Relaxed point defects in Mg5O4F2 (P-3m1)

Each is one defect in a periodic cell, named by the atoms that it adds and removes. Nearby atoms may have rearranged, and its site needn't be the most stable one. Unless it was free, the lattice is the bulk crystal's, which may come from another functional.

Br in place of one O atom (BrF18Mg45O35, charge +1), loosely relaxed in r2SCAN+rVV10:
99
Lattice="8.9608 0 0 4.4804 7.7603 0 0 0 13.8697" pbc="T T T"
Mg 8.96 5.166 0.013
Mg 4.48 7.752 -0.001
O 3.001 1.725 1.113
O 5.96 1.727 1.113
O 4.482 4.288 1.114
O 7.46 4.3 1.149
O 10.462 4.3 1.147
O 8.961 6.899 1.147
O 8.96 1.695 1.192
O 5.955 6.901 1.192
O 11.966 6.901 1.19
Mg 1.622 0.929 2.332
Mg 4.48 0.857 2.341
Mg 7.338 0.929 2.332
Mg 2.989 3.441 2.341
Mg 5.972 3.441 2.343
Mg 4.48 5.88 2.333
Mg 8.961 3.395 2.417
Mg 7.428 6.052 2.417
Mg 10.495 6.051 2.415
O 3.035 0.038 3.549
O 5.925 0.039 3.547
O 1.558 2.598 3.549
O 4.481 2.579 3.535
O 3.003 5.101 3.549
O 8.962 5.166 3.534
O 7.405 2.599 3.554
O 5.96 5.104 3.556
Br 4.476 7.75 4.036
Mg 3.007 1.728 4.713
Mg 5.955 1.729 4.714
Mg 4.481 4.28 4.714
Mg 7.453 4.294 4.673
Mg 10.472 4.295 4.67
Mg 8.962 6.909 4.67
F 4.481 0.837 5.722
F 2.973 3.449 5.722
F 5.989 3.45 5.724
F 8.963 3.651 5.801
F 7.65 5.924 5.801
F 10.275 5.924 5.799
Mg 8.961 1.84 5.865
Mg 6.08 6.826 5.859
Mg 11.843 6.829 5.871
F 1.698 0.971 6.056
F 7.263 0.973 6.059
F 4.48 5.791 6.058
F 8.96 1.723 7.935
F 5.978 6.888 7.935
F 11.942 6.888 7.937
F 2.986 1.717 8.103
F 5.974 1.717 8.104
F 4.48 4.304 8.103
F 7.469 4.305 8.084
F 10.452 4.306 8.084
F 8.961 6.889 8.084
Mg 4.48 0.859 9.027
Mg 2.99 3.44 9.027
Mg 5.97 3.44 9.026
Mg 1.517 0.868 9.066
Mg 7.443 0.868 9.067
Mg 8.96 3.468 9.059
Mg 4.48 6 9.066
Mg 7.49 6.015 9.058
Mg 10.429 6.015 9.061
O 4.48 7.753 10.141
O 4.48 2.579 10.226
O 7.486 2.573 10.201
O 10.435 2.573 10.202
O 5.978 5.186 10.201
O 8.96 5.166 10.234
O 11.943 5.186 10.201
O 7.452 7.739 10.201
O 10.469 7.74 10.202
Mg 2.987 1.717 11.441
Mg 5.972 1.717 11.441
Mg 8.96 1.72 11.45
Mg 4.48 4.303 11.441
Mg 7.469 4.305 11.452
Mg 10.452 4.305 11.453
Mg 5.977 6.889 11.45
Mg 8.96 6.888 11.452
Mg 11.944 6.889 11.451
O 1.486 0.851 12.614
O 4.48 0.851 12.6
O 7.474 0.851 12.613
O 2.984 3.444 12.6
O 5.977 3.444 12.6
O 8.96 3.438 12.622
O 4.48 6.037 12.613
O 7.464 6.03 12.622
O 10.457 6.031 12.622
Mg 4.48 2.579 13.814
Mg 7.471 2.591 13.832
Mg 10.449 2.591 13.832
Mg 5.986 5.164 13.832
Mg 11.935 5.164 13.832
Mg 7.475 7.743 13.832
Mg 10.446 7.743 13.832

Br in place of one O atom (BrF18Mg45O35, charge -1), loosely relaxed in r2SCAN+rVV10:
99
Lattice="8.9608 0 0 4.4804 7.7603 0 0 0 13.8697" pbc="T T T"
Mg 8.96 5.165 0.013
O 2.998 1.724 1.058
O 5.963 1.726 1.056
O 8.96 1.699 1.144
O 4.482 4.29 1.059
O 7.466 4.304 1.1
O 10.454 4.304 1.099
O 5.958 6.9 1.144
O 8.96 6.89 1.099
O 11.961 6.899 1.142
Mg 1.615 0.925 2.323
Mg 4.48 0.859 2.284
Mg 7.344 0.926 2.32
Mg 2.989 3.439 2.286
Mg 5.972 3.44 2.287
Mg 4.48 5.888 2.322
Mg 8.961 3.388 2.418
Mg 7.421 6.054 2.418
Mg 10.5 6.054 2.418
O 3.07 0.052 3.438
O 5.89 0.054 3.435
O 1.586 2.62 3.438
O 4.481 2.58 3.445
O 7.376 2.622 3.441
O 2.999 5.063 3.436
O 5.964 5.066 3.442
O 8.962 5.166 3.535
Br 4.477 7.75 3.985
Mg 3.012 1.732 4.612
Mg 5.95 1.732 4.612
Mg 4.481 4.275 4.614
Mg 7.437 4.284 4.667
Mg 10.487 4.287 4.666
Mg 8.964 6.927 4.667
F 4.481 0.863 5.647
F 2.994 3.437 5.648
F 5.968 3.438 5.65
F 8.962 3.47 5.713
F 7.497 6.011 5.715
F 10.431 6.014 5.713
F 1.877 1.072 5.976
F 7.084 1.074 5.977
F 4.478 5.586 5.979
Mg 8.962 1.612 6.19
Mg 5.886 6.939 6.183
Mg 12.039 6.943 6.192
F 2.998 1.725 8.148
F 5.964 1.724 8.148
F 8.964 2.002 8.095
F 4.48 4.291 8.148
F 7.49 4.316 8.15
F 10.43 4.318 8.15
F 6.216 6.747 8.092
F 11.708 6.745 8.095
F 8.961 6.864 8.149
Mg 1.476 0.845 9.002
Mg 7.484 0.843 9.005
Mg 4.48 0.851 9.049
Mg 4.479 6.047 9.005
Mg 2.982 3.445 9.051
Mg 5.976 3.444 9.05
Mg 8.96 3.521 9.171
Mg 7.533 5.99 9.169
Mg 10.388 5.99 9.171
O 4.481 2.579 10.25
O 4.48 7.753 10.191
O 1.488 2.579 10.253
O 7.472 2.577 10.25
O 2.986 5.17 10.255
O 5.973 5.172 10.251
O 8.961 5.168 10.319
O 7.463 7.75 10.251
O 10.457 7.751 10.253
Mg 2.984 1.717 11.438
Mg 5.976 1.716 11.438
Mg 8.96 1.711 11.448
Mg 4.479 4.306 11.437
Mg 5.968 6.894 11.448
Mg 11.951 6.893 11.449
Mg 7.451 4.295 11.49
Mg 10.471 4.295 11.492
Mg 8.96 6.909 11.492
O 1.485 0.85 12.611
O 4.48 0.855 12.602
O 7.475 0.85 12.609
O 2.987 3.442 12.605
O 5.974 3.443 12.603
O 8.961 3.434 12.618
O 4.481 6.037 12.609
O 7.46 6.032 12.62
O 10.46 6.032 12.62
Mg 4.48 2.579 13.79
Mg 7.479 2.585 13.827
Mg 10.442 2.585 13.829
Mg 5.984 5.174 13.829
Mg 11.937 5.173 13.829
Mg 7.466 7.741 13.829
Mg 10.453 7.741 13.829
Mg 4.479 7.752 13.86

Br in place of one O atom (BrF18Mg45O35, atomic moments summing to 0.3 μB), relaxed in r2SCAN+rVV10:
99
Lattice="8.9608 0 0 4.4804 7.7603 0 0 0 13.8697" pbc="T T T"
Mg 8.961 5.166 0.014
O 3.003 1.727 1.072
O 5.958 1.727 1.072
O 4.481 4.285 1.072
O 7.467 4.303 1.114
O 10.455 4.304 1.113
O 8.961 6.892 1.113
O 8.961 1.699 1.156
O 5.958 6.899 1.155
O 11.964 6.899 1.153
Mg 1.622 0.928 2.317
Mg 4.48 0.854 2.309
Mg 7.339 0.929 2.318
Mg 2.986 3.442 2.309
Mg 5.974 3.442 2.309
Mg 4.481 5.879 2.318
Mg 8.961 3.39 2.418
Mg 7.423 6.054 2.418
Mg 10.499 6.054 2.416
O 3.052 0.049 3.472
O 5.909 0.05 3.472
O 1.575 2.607 3.473
O 4.481 2.579 3.477
O 7.387 2.608 3.477
O 3.004 5.081 3.473
O 5.959 5.082 3.477
O 8.962 5.167 3.543
Br 4.479 7.75 4.025
Mg 3.011 1.73 4.646
Mg 5.951 1.731 4.648
Mg 4.481 4.276 4.647
Mg 7.435 4.285 4.663
Mg 10.488 4.285 4.662
Mg 8.961 6.93 4.662
F 4.481 0.856 5.678
F 2.988 3.44 5.678
F 5.973 3.441 5.679
F 8.962 3.531 5.748
F 7.546 5.984 5.748
F 10.377 5.984 5.747
F 1.833 1.05 6.025
F 7.126 1.05 6.027
F 4.479 5.634 6.027
Mg 8.96 1.689 6.069
Mg 5.95 6.903 6.069
Mg 11.972 6.904 6.072
F 2.989 1.719 8.137
F 5.97 1.719 8.137
F 8.96 1.83 8.052
F 4.48 4.3 8.137
F 7.477 4.309 8.109
F 10.444 4.31 8.109
F 6.071 6.834 8.053
F 11.85 6.834 8.053
F 8.96 6.879 8.109
Mg 4.48 0.855 9.04
Mg 2.986 3.441 9.041
Mg 5.973 3.441 9.041
Mg 1.516 0.868 9.079
Mg 7.443 0.868 9.079
Mg 8.96 3.488 9.103
Mg 4.48 6.001 9.079
Mg 7.508 6.004 9.102
Mg 10.413 6.005 9.103
O 4.48 2.58 10.239
O 7.479 2.579 10.229
O 10.442 2.579 10.23
O 5.979 5.177 10.229
O 11.942 5.177 10.23
O 7.461 7.742 10.23
O 10.46 7.742 10.229
O 4.48 7.753 10.155
O 8.96 5.166 10.263
Mg 2.99 1.719 11.447
Mg 5.97 1.719 11.447
Mg 4.48 4.3 11.447
Mg 8.961 1.72 11.458
Mg 7.464 4.302 11.472
Mg 10.458 4.302 11.472
Mg 5.977 6.889 11.458
Mg 8.96 6.895 11.472
Mg 11.944 6.889 11.458
O 1.486 0.851 12.603
O 4.481 0.85 12.597
O 7.475 0.851 12.603
O 2.983 3.444 12.597
O 5.978 3.444 12.596
O 8.961 3.437 12.615
O 4.481 6.037 12.603
O 7.463 6.031 12.616
O 10.458 6.031 12.615
Mg 4.48 2.579 13.798
Mg 7.476 2.589 13.832
Mg 10.445 2.589 13.832
Mg 5.987 5.168 13.832
Mg 11.935 5.168 13.832
Mg 7.472 7.741 13.832
Mg 10.45 7.741 13.832
Mg 4.48 7.753 13.865

Br in place of one O atom (BrF18Mg45O35, charge +1), relaxed in HSE06:
99
Lattice="8.9608 0 0 4.4804 7.7603 0 0 0 13.8697" pbc="T T T"
Mg 8.96 5.166 0.009
Mg 4.48 7.753 0
O 3 1.724 1.105
O 5.961 1.726 1.105
O 4.481 4.288 1.106
O 7.462 4.301 1.141
O 10.46 4.301 1.14
O 8.961 6.897 1.14
O 8.96 1.696 1.186
O 5.956 6.9 1.186
O 11.965 6.9 1.184
Mg 1.622 0.928 2.326
Mg 4.48 0.855 2.339
Mg 7.338 0.929 2.326
Mg 2.988 3.44 2.339
Mg 5.973 3.441 2.34
Mg 4.481 5.879 2.327
Mg 8.961 3.392 2.411
Mg 7.425 6.052 2.411
Mg 10.497 6.052 2.409
O 3.029 0.036 3.54
O 5.931 0.037 3.539
O 1.553 2.593 3.54
O 4.481 2.579 3.532
O 7.409 2.595 3.545
O 3.004 5.106 3.54
O 5.959 5.109 3.547
O 8.961 5.166 3.53
Br 4.477 7.752 4.04
Mg 3.004 1.726 4.699
Mg 5.957 1.727 4.7
Mg 4.48 4.284 4.7
Mg 7.447 4.291 4.658
Mg 10.476 4.291 4.655
Mg 8.962 6.915 4.655
F 4.481 0.84 5.705
F 2.975 3.448 5.705
F 5.985 3.448 5.707
F 8.963 3.647 5.787
F 7.649 5.924 5.787
F 10.276 5.924 5.785
Mg 8.961 1.841 5.881
Mg 6.083 6.824 5.875
Mg 11.838 6.827 5.889
F 1.689 0.965 6.048
F 7.271 0.967 6.051
F 4.48 5.802 6.051
F 8.961 1.722 7.953
F 5.978 6.888 7.952
F 11.943 6.888 7.955
F 2.984 1.717 8.115
F 5.976 1.717 8.115
F 4.48 4.307 8.115
F 7.47 4.306 8.096
F 10.452 4.306 8.097
F 8.962 6.888 8.097
Mg 4.48 0.859 9.034
Mg 2.99 3.44 9.034
Mg 5.97 3.44 9.034
Mg 1.519 0.869 9.08
Mg 7.441 0.87 9.081
Mg 8.96 3.47 9.07
Mg 4.48 5.998 9.081
Mg 7.492 6.014 9.07
Mg 10.428 6.014 9.072
O 4.481 7.754 10.149
O 4.48 2.58 10.23
O 7.486 2.575 10.211
O 10.435 2.575 10.211
O 5.979 5.186 10.211
O 8.96 5.166 10.245
O 11.943 5.186 10.212
O 7.453 7.74 10.211
O 10.468 7.74 10.211
Mg 2.99 1.719 11.444
Mg 5.97 1.719 11.444
Mg 4.48 4.301 11.444
Mg 8.96 1.721 11.456
Mg 7.469 4.305 11.457
Mg 10.452 4.305 11.457
Mg 5.977 6.889 11.456
Mg 8.96 6.889 11.457
Mg 11.944 6.889 11.457
O 1.487 0.852 12.613
O 4.48 0.851 12.598
O 7.473 0.852 12.612
O 2.984 3.444 12.598
O 5.977 3.444 12.598
O 8.961 3.438 12.621
O 4.481 6.036 12.612
O 7.464 6.031 12.62
O 10.457 6.031 12.62
Mg 4.48 2.579 13.811
Mg 7.472 2.592 13.829
Mg 10.449 2.592 13.829
Mg 5.987 5.164 13.829
Mg 11.934 5.164 13.829
Mg 7.475 7.742 13.829
Mg 10.446 7.742 13.829

Br in place of one O atom (BrF18Mg45O35, atomic moments summing to 0.3 μB), loosely relaxed in HSE06:
99
Lattice="8.9608 0 0 4.4804 7.7603 0 0 0 13.8697" pbc="T T T"
Mg 8.96 5.166 0.011
O 2.997 1.723 1.071
O 5.964 1.724 1.072
O 4.481 4.292 1.072
O 7.468 4.305 1.111
O 10.453 4.305 1.111
O 8.961 6.89 1.111
O 8.961 1.696 1.152
O 5.956 6.901 1.152
O 11.965 6.901 1.151
Mg 1.618 0.927 2.318
Mg 4.48 0.854 2.305
Mg 7.343 0.927 2.319
Mg 2.986 3.441 2.305
Mg 5.975 3.442 2.306
Mg 4.481 5.885 2.319
Mg 8.961 3.386 2.412
Mg 7.419 6.056 2.412
Mg 10.502 6.056 2.411
O 3.051 0.046 3.467
O 5.91 0.047 3.467
O 1.571 2.607 3.468
O 4.481 2.579 3.475
O 7.391 2.608 3.473
O 3.002 5.083 3.468
O 5.96 5.085 3.473
O 8.961 5.166 3.534
Br 4.479 7.753 4.001
Mg 3.006 1.728 4.634
Mg 5.955 1.729 4.635
Mg 4.481 4.281 4.636
Mg 7.438 4.286 4.652
Mg 10.485 4.287 4.651
Mg 8.961 6.925 4.651
F 4.48 0.853 5.653
F 2.985 3.442 5.653
F 5.976 3.443 5.655
F 8.962 3.523 5.734
F 7.539 5.987 5.734
F 10.384 5.987 5.733
F 1.827 1.046 6.012
F 7.133 1.046 6.014
F 4.479 5.641 6.015
Mg 8.96 1.69 6.078
Mg 5.95 6.902 6.078
Mg 11.971 6.903 6.08
F 8.96 1.824 8.062
F 7.477 4.31 8.121
F 10.444 4.31 8.121
F 6.066 6.837 8.062
F 11.855 6.837 8.063
F 8.961 6.879 8.121
F 2.985 1.716 8.151
F 5.975 1.717 8.151
F 4.48 4.305 8.152
Mg 4.48 0.854 9.05
Mg 1.513 0.866 9.095
Mg 7.446 0.866 9.095
Mg 2.986 3.441 9.05
Mg 5.974 3.441 9.05
Mg 8.96 3.486 9.112
Mg 4.48 6.004 9.096
Mg 7.505 6.006 9.112
Mg 10.415 6.006 9.113
O 4.48 2.579 10.244
O 7.478 2.579 10.235
O 10.443 2.579 10.236
O 5.978 5.176 10.236
O 11.943 5.176 10.236
O 7.461 7.744 10.236
O 10.46 7.744 10.236
O 4.48 7.753 10.168
O 8.96 5.167 10.267
Mg 2.989 1.719 11.453
Mg 5.971 1.719 11.453
Mg 8.96 1.721 11.464
Mg 4.48 4.3 11.452
Mg 7.463 4.301 11.474
Mg 10.458 4.301 11.474
Mg 5.977 6.889 11.464
Mg 8.961 6.896 11.475
Mg 11.944 6.889 11.464
O 1.485 0.85 12.606
O 4.481 0.852 12.597
O 7.475 0.851 12.606
O 2.984 3.444 12.598
O 5.977 3.444 12.598
O 8.961 3.438 12.614
O 4.481 6.037 12.605
O 7.464 6.03 12.613
O 10.458 6.03 12.613
Mg 4.48 2.58 13.803
Mg 7.477 2.59 13.829
Mg 10.444 2.59 13.829
Mg 5.988 5.169 13.83
Mg 11.933 5.169 13.83
Mg 7.472 7.739 13.829
Mg 10.45 7.739 13.83
Mg 4.48 7.752 13.864

Br in place of one O atom (BrF18Mg45O35, charge -1), loosely relaxed in HSE06:
99
Lattice="8.9608 0 0 4.4804 7.7603 0 0 0 13.8697" pbc="T T T"
Mg 8.96 5.166 0.014
O 2.996 1.723 1.054
O 5.965 1.724 1.055
O 8.96 1.698 1.138
O 4.481 4.293 1.056
O 7.47 4.306 1.096
O 10.452 4.306 1.095
O 5.958 6.9 1.137
O 8.961 6.887 1.096
O 11.963 6.9 1.135
Mg 1.612 0.923 2.316
Mg 4.48 0.856 2.28
Mg 7.348 0.924 2.317
Mg 2.988 3.441 2.282
Mg 5.973 3.441 2.283
Mg 4.481 5.892 2.317
Mg 8.961 3.383 2.412
Mg 7.416 6.057 2.413
Mg 10.505 6.057 2.412
O 3.065 0.052 3.426
O 5.896 0.053 3.426
O 1.583 2.616 3.427
O 4.481 2.579 3.442
O 7.379 2.618 3.431
O 3.001 5.069 3.427
O 5.962 5.07 3.432
O 8.961 5.166 3.533
Br 4.479 7.753 3.989
Mg 3.006 1.728 4.598
Mg 5.956 1.728 4.599
Mg 4.481 4.282 4.6
Mg 7.432 4.282 4.65
Mg 10.491 4.283 4.649
Mg 8.962 6.933 4.648
F 4.481 0.863 5.626
F 2.994 3.437 5.627
F 5.967 3.438 5.627
F 8.961 3.461 5.693
F 7.487 6.017 5.694
F 10.436 6.018 5.692
F 1.868 1.068 5.964
F 7.091 1.068 5.966
F 4.478 5.596 5.967
Mg 8.961 1.616 6.2
Mg 5.889 6.938 6.198
Mg 12.033 6.939 6.2
F 8.963 1.996 8.104
F 11.709 6.748 8.104
F 6.213 6.751 8.103
F 2.993 1.722 8.161
F 5.967 1.721 8.162
F 4.48 4.295 8.162
F 7.488 4.316 8.161
F 10.432 4.317 8.162
F 8.961 6.865 8.161
Mg 1.478 0.846 9.021
Mg 7.482 0.846 9.022
Mg 4.48 6.045 9.023
Mg 4.48 0.849 9.063
Mg 2.981 3.444 9.064
Mg 5.978 3.444 9.064
Mg 8.96 3.519 9.181
Mg 7.534 5.99 9.181
Mg 10.387 5.99 9.182
O 4.48 7.753 10.192
O 4.48 2.579 10.254
O 7.473 2.579 10.259
O 10.449 2.579 10.26
O 2.985 5.171 10.26
O 5.975 5.171 10.259
O 8.96 5.167 10.325
O 7.464 7.749 10.259
O 10.457 7.749 10.259
Mg 2.983 1.715 11.444
Mg 5.977 1.715 11.444
Mg 4.48 4.307 11.445
Mg 8.961 1.714 11.458
Mg 7.45 4.294 11.499
Mg 10.471 4.294 11.5
Mg 5.97 6.893 11.458
Mg 8.96 6.91 11.5
Mg 11.951 6.893 11.458
O 7.476 0.85 12.61
O 1.485 0.85 12.611
O 4.48 0.856 12.604
O 2.987 3.442 12.605
O 5.974 3.442 12.605
O 8.961 3.437 12.62
O 4.481 6.039 12.61
O 7.461 6.032 12.62
O 10.46 6.032 12.62
Mg 4.48 2.579 13.792
Mg 7.48 2.585 13.829
Mg 10.441 2.586 13.829
Mg 5.985 5.174 13.829
Mg 11.937 5.174 13.829
Mg 7.467 7.739 13.829
Mg 10.454 7.739 13.83
Mg 4.48 7.752 13.861
